Relaxed structures: amorphous Fe64B26Si10

A learned potential made each cell by melting and quenching, and DFT then relaxed it at 0 K.

A cell of the glass, with its volume free (26 B, 64 Fe and 10 Si atoms), relaxed in r2SCAN:
100
Lattice="10.008 0 0 0 10.008 0 0 0 10.008" pbc="T T T"
B 2.665 3.391 0.127
B 5.918 5.781 0.081
Fe 8.721 5.608 0.396
B 4.261 6.157 0.377
Fe 5.943 0.325 0.602
Fe 6.905 4.006 0.613
Fe 0.602 7.1 0.801
Si 2.458 1.453 0.93
Fe 5.536 7.739 0.883
Fe 0.036 1.217 0.971
Fe 1.78 9.33 1.088
Fe 8.127 8.2 1.19
Si 5.079 2.495 1.3
Si 9.227 3.444 1.299
B 6.987 6.205 1.449
Fe 3.094 7.426 1.395
Fe 2.68 5.026 1.492
B 9.874 9.196 1.625
Fe 7.471 1.969 1.785
Fe 5.142 5.038 2.003
Fe 1.393 3.088 2.122
Fe 4.015 9.847 2.187
Fe 0.159 5.298 2.41
B 8.455 6.558 2.381
Si 6.41 9.111 2.573
B 4.56 7.787 2.744
Fe 7.644 4.522 2.76
B 1.757 6.521 2.758
B 9.648 2.005 2.863
Fe 8.595 0.168 3.044
Fe 3.733 3.356 3.177
Fe 1.113 0.344 3.325
Fe 5.661 1.201 3.345
B 6.009 3.36 3.345
Fe 0.109 7.864 3.304
B 2.024 4.636 3.424
Fe 6.226 6.573 3.482
Fe 2.621 8.419 3.658
Fe 3.59 6.175 3.757
Fe 9.517 3.702 4.172
Fe 7.822 8.118 4.169
Si 3.424 1.03 4.328
B 4.976 4.778 4.252
Si 8.693 5.924 4.331
B 9.798 1.561 4.512
Fe 7.628 2.063 4.481
Fe 5.132 8.641 4.499
Fe 1.674 2.745 4.577
B 7.067 9.966 4.682
Fe 0.978 5.744 4.752
Fe 6.82 4.584 5.043
B 1.029 8.793 5.096
Fe 5.053 2.847 5.202
Fe 9.15 9.841 5.489
Fe 3.035 4.539 5.622
Fe 5.451 0.561 5.792
Si 2.475 7.088 5.765
Fe 4.897 6.448 5.877
Fe 9.443 7.438 5.915
Fe 1.324 0.783 6.01
B 0.789 4.144 6.004
Fe 3.168 9.328 5.974
Fe 9.512 2.345 6.428
Si 7.225 6.393 6.425
Fe 8.964 4.881 6.536
Fe 6.988 8.617 6.479
B 4.963 8.49 6.633
B 1.595 2.796 6.72
Fe 3.392 1.802 6.77
Fe 7.174 3.073 6.762
Fe 7.58 0.84 7.283
B 5.439 1.938 7.276
Fe 4.966 4.035 7.334
Fe 0.944 8.556 7.255
Fe 1.142 5.953 7.429
B 9.863 0.455 7.519
B 3.551 5.728 7.466
B 8.841 9.02 7.463
B 0.442 3.879 7.752
Fe 3.29 7.811 7.81
Fe 5.011 9.96 8.037
Fe 2.604 3.929 8.097
Fe 5.474 6.883 8.246
Fe 2.319 0.066 8.439
Fe 7.116 4.997 8.415
Fe 8.715 7.12 8.36
B 9.411 5.155 8.51
Fe 0.941 1.923 8.623
Fe 8.7 3.136 8.851
Fe 7.118 8.898 8.968
Fe 3.934 1.917 9.126
Fe 6.333 2.291 9.087
Fe 2.594 6.102 9.32
B 1.857 8.093 9.339
Fe 9.895 9.241 9.397
Fe 4.531 4.288 9.664
B 7.162 6.944 9.732
Si 8.139 0.859 9.758
Fe 0.818 4.43 9.831
Si 3.921 9.139 9.892

A cell of the glass, with its volume free (26 B, 64 Fe and 10 Si atoms), relaxed in r2SCAN:
100
Lattice="10.0201 0 0 0 10.0201 0 0 0 10.0201" pbc="T T T"
Fe 1.239 1.656 0.135
Fe 7.669 8.989 0.241
Fe 8.429 2.663 0.312
Fe 0.671 4.411 0.535
Fe 3.882 6.892 0.536
Fe 0.233 8.954 0.538
B 5.967 2.774 0.641
Fe 4.6 4.353 0.726
Fe 5.193 9.239 0.682
Fe 4.1 1.621 0.896
B 2.662 5.129 0.905
Fe 8.808 6.758 0.966
Fe 1.414 6.782 1.091
Fe 2.786 9.369 1.138
Fe 6.976 4.574 1.3
Fe 6.342 6.876 1.528
Si 6.413 1.009 1.574
Fe 8.633 0.65 1.864
Fe 2.709 3.295 1.879
B 2.15 1.301 2.027
Fe 0.199 2.622 2.101
B 4.638 7.908 2.181
B 8.795 8.591 2.158
Fe 9.057 4.886 2.507
Fe 4.036 5.511 2.74
Fe 0.679 10.011 2.708
Fe 5.269 2.855 2.787
Fe 6.735 8.863 2.788
Fe 1.497 5.052 2.865
Fe 0.188 7.333 3.011
Fe 2.767 7.811 3.04
Fe 4.604 9.918 3.009
B 3.519 1.78 3.099
Fe 7.791 2.886 3.121
Si 6.358 5.033 3.504
Fe 7.977 6.83 3.688
B 9.412 1.565 3.75
Fe 6.833 0.865 4.015
Fe 1.604 2.217 3.964
Si 2.523 0 4.096
B 9.802 3.478 4.056
Fe 5.314 7.236 4.105
Fe 8.912 9.423 4.168
Fe 3.583 3.558 4.478
B 1.601 4.148 4.732
Fe 2.728 6.102 4.79
Fe 1.212 8.271 4.843
B 5.496 9.471 4.877
Fe 4.267 1.252 5.019
Fe 0.187 5.666 4.953
Fe 8.061 4.493 5.123
B 9.331 7.617 5.105
Si 6.081 2.895 5.163
B 6.806 6.175 5.403
Fe 7.179 8.358 5.435
Fe 0.459 0.783 5.458
Fe 8.376 2.187 5.556
Fe 4.975 5.072 5.631
Fe 3.783 8.289 5.585
Fe 0.354 3.297 6.081
Fe 6.232 0.782 6.433
Si 8.411 0.176 6.547
Si 2.046 9.502 6.555
Fe 2.483 4.472 6.695
Fe 8.521 6.516 6.652
B 5.436 8.973 6.75
B 3.6 6.328 6.772
Fe 1.584 6.964 6.868
Fe 5.679 6.959 6.904
B 0.29 5.178 6.953
Fe 9.892 8.593 6.982
Fe 4.523 2.857 7.111
B 6.818 5.178 7.055
Fe 2.079 1.894 7.214
Fe 3.964 0.321 7.373
Fe 8.565 4.09 7.712
Fe 7.38 8.539 7.813
Si 7.355 2.121 7.894
Fe 9.665 1.524 8.04
Fe 3.673 8.017 8.134
Fe 4.692 5.205 8.241
Si 0.755 3.567 8.387
B 8.989 9.607 8.628
Si 5.947 0.117 8.663
B 3.558 1.701 8.818
Fe 9.881 5.908 8.764
Fe 1.808 9.772 8.805
Fe 2.329 5.885 8.895
Fe 7.469 6.213 8.94
B 0.809 7.697 8.864
B 9.016 7.804 8.904
Fe 6.569 3.954 9.015
Si 5.723 7.626 9.216
B 4.792 2.932 9.272
Fe 2.838 3.57 9.303
B 3.879 0.097 9.41
B 2.248 7.987 9.719
B 9.291 0.718 9.899
B 8.612 4.771 10.009
B 5.752 5.715 9.99

A cell of the glass, with its volume free (26 B, 64 Fe and 10 Si atoms), relaxed in r2SCAN:
100
Lattice="10.0057 0 0 0 10.0057 0 0 0 10.0057" pbc="T T T"
Fe 0.591 6.753 0.031
Fe 5.55 9.546 0.147
B 8.617 7.635 0.223
Fe 8.79 2.466 0.285
Fe 0.447 9.148 0.374
B 4.684 3.18 0.641
Fe 4.592 5.412 0.69
Fe 6.705 3.59 1.149
B 7.251 8.362 1.103
Fe 0.478 4.122 1.161
Si 2.259 5.499 1.203
Fe 2.24 0.575 1.537
Si 7.197 1.162 1.592
Fe 5.241 7.615 1.577
B 8.465 4.506 1.715
Fe 4.962 1.432 1.754
B 0.724 2.279 1.809
Fe 2.81 3.104 1.813
Fe 7.395 6.375 1.816
Fe 2.242 7.791 1.814
B 3.982 9.404 1.834
Fe 9.447 0.664 2.059
Fe 9.333 7.986 2.083
B 5.544 5.616 2.545
B 0.936 9.291 2.553
Fe 9.767 5.655 2.744
Fe 4.926 3.651 2.816
Fe 8.917 2.908 2.863
B 3.909 8.113 3.041
B 6.738 2.628 3.131
Fe 3.488 5.971 3.199
Si 7.406 8.693 3.16
Si 1.212 3.95 3.407
Fe 1.272 1.492 3.611
Si 3.649 1.516 3.553
Fe 7.168 4.706 3.559
Fe 5.303 9.66 3.641
Si 1.029 7.435 3.747
Fe 7.488 0.877 3.884
Fe 5.735 7.123 3.924
Fe 2.504 9.389 3.945
Fe 9.587 9.366 4.205
Fe 8.499 6.883 4.26
B 5.116 5.056 4.391
B 9.368 1.391 4.454
Fe 3.304 3.867 4.652
B 4.055 8.235 4.711
Fe 5.585 2.308 4.964
Si 8.009 2.99 5.001
Fe 1.374 5.557 5.153
Fe 0.43 2.883 5.377
B 6.429 0.267 5.576
Fe 9.064 4.971 5.647
Si 2.632 1.874 5.681
Fe 3.866 6.34 5.705
Fe 7.788 8.617 5.737
Fe 4.338 0.282 5.824
Fe 6.536 5.817 5.769
Fe 0.245 7.724 5.936
Fe 0.866 0.387 5.954
Fe 5.546 8.246 6.054
Si 2.616 8.573 6.114
B 4.877 4.442 6.231
Fe 8.275 1.134 6.309
B 8.415 6.741 6.46
B 0.791 4.301 6.767
B 2.047 6.728 6.849
B 9.368 9.397 6.842
B 6.006 1.382 6.959
Fe 6.734 3.315 6.962
Fe 2.846 4.699 7.18
Fe 4.256 2.6 7.28
B 6.95 7.375 7.313
Fe 2.744 0.446 7.642
Fe 1.584 2.556 7.614
Fe 0.183 6.061 7.593
Fe 9.181 3.279 7.663
Fe 5.094 6.234 7.837
Fe 6.875 9.63 7.808
Fe 7.555 5.408 7.858
Fe 4.316 8.549 7.967
B 4.865 0.59 8.113
Fe 1.3 8.509 8.084
Fe 8.815 7.937 8.235
Fe 9.812 0.697 8.341
B 7.9 1.738 8.334
Fe 5.449 4.137 8.847
Fe 2.777 6.461 8.916
B 7.478 3.517 8.966
Si 0.835 4.426 8.974
B 1.753 0.282 9.37
Fe 6.121 1.835 9.359
Fe 6.663 7.328 9.399
Fe 3.022 3.861 9.488
Fe 3.611 1.544 9.613
B 4.599 7.307 9.647
Fe 8.658 5.272 9.846
Fe 1.146 2.133 9.866
Fe 3.108 8.867 9.946
Fe 8.127 9.842 9.918

A cell of the glass, with its volume free (26 B, 64 Fe and 10 Si atoms), relaxed in r2SCAN:
100
Lattice="9.9852 0 0 0 9.9852 0 0 0 9.9852" pbc="T T T"
Fe 9.279 6.083 0.105
Fe 1.026 7.893 0.212
Fe 7.043 7.453 0.277
Fe 6.859 0.04 0.441
Si 5.082 2.455 0.354
Fe 6.607 4.926 0.642
B 3.348 1.09 0.982
Fe 1.214 1.175 0.95
Fe 3.009 3.242 1.079
Fe 4.672 7.908 1.163
B 9.657 2.547 1.327
Fe 7.395 2.577 1.3
B 2.721 7.353 1.447
Fe 4.133 5.4 1.45
Fe 1.579 5.548 1.475
B 0.396 9.368 1.567
B 7.903 6.137 1.814
Fe 5.03 0.432 1.942
Fe 8.863 0.765 1.894
Fe 9.166 4.41 1.905
Fe 8.52 8.275 2.032
B 1.172 3.471 2.064
B 9.654 6.36 2.102
B 6.297 8.593 2.135
Fe 2.654 9.342 2.166
Fe 5.083 2.734 2.684
Fe 0.948 7.705 2.736
B 7.121 9.917 2.724
Fe 6.072 6.627 2.762
Fe 2.734 1.698 2.924
B 6.889 1.585 3.019
Fe 7.109 4.427 2.993
Fe 0.012 2.572 3.493
Fe 3.107 6.53 3.538
Fe 0.71 0.086 3.575
Fe 4.484 8.601 3.645
Fe 2.614 3.987 3.718
Si 4.929 4.71 3.826
Fe 0.531 5.178 3.777
Fe 8.512 6.502 3.876
B 9.247 8.529 3.985
B 2.295 8.548 4.137
Fe 6.984 8.358 4.242
Fe 8.384 0.525 4.42
Fe 5.748 0.551 4.464
Fe 6.899 2.818 4.715
B 1.924 2.138 4.763
B 8.675 4.129 4.769
Fe 3.191 0.242 4.901
Fe 4.286 2.486 5.034
Si 5.144 6.87 5.027
Si 0.777 7.304 5.023
B 0.318 1.374 5.266
B 8.802 2.365 5.297
Fe 6.807 5.242 5.333
Fe 0.513 3.421 5.867
B 2.621 3.442 5.873
Fe 1.76 5.448 5.918
Fe 3.092 7.619 5.868
Fe 8.944 8.449 5.95
B 7.233 9.576 5.909
Fe 4.04 4.915 6.014
Fe 1.114 9.465 6.007
Fe 9.18 5.775 6.062
B 4.506 0.871 6.408
Si 7.176 7.202 6.418
Fe 5.25 8.914 6.372
Fe 6.526 1.398 6.656
Fe 1.965 1.639 6.768
Si 5.927 3.817 6.837
Fe 8.271 3.469 7.019
Fe 9.069 0.94 7.066
B 3.077 6.11 7.417
Fe 5.1 6.557 7.447
Si 3.098 9.473 7.389
Fe 4.15 2.594 7.484
Fe 1.29 7.387 7.669
B 9.751 8.998 7.683
Fe 2.246 4.05 7.901
Fe 7.238 9.038 7.941
B 0.459 2.665 7.958
Fe 9.972 4.885 7.978
Fe 7.167 5.47 8.237
Fe 8.852 7.233 8.168
Fe 1.062 0.256 8.539
B 7.446 0.948 8.549
Fe 5.09 0.617 8.559
Fe 6.637 2.786 8.813
Fe 4.612 4.541 8.914
Si 5.134 8.33 8.904
Si 2.709 1.825 9.091
B 1.297 5.813 9.325
Fe 9.102 1.779 9.411
Fe 3.215 6.734 9.389
Si 8.475 3.97 9.583
B 5.329 6.33 9.664
Fe 9.103 9.346 9.695
B 2.698 4.812 9.825
Fe 3.102 9.313 9.765
Fe 0.869 3.649 9.919
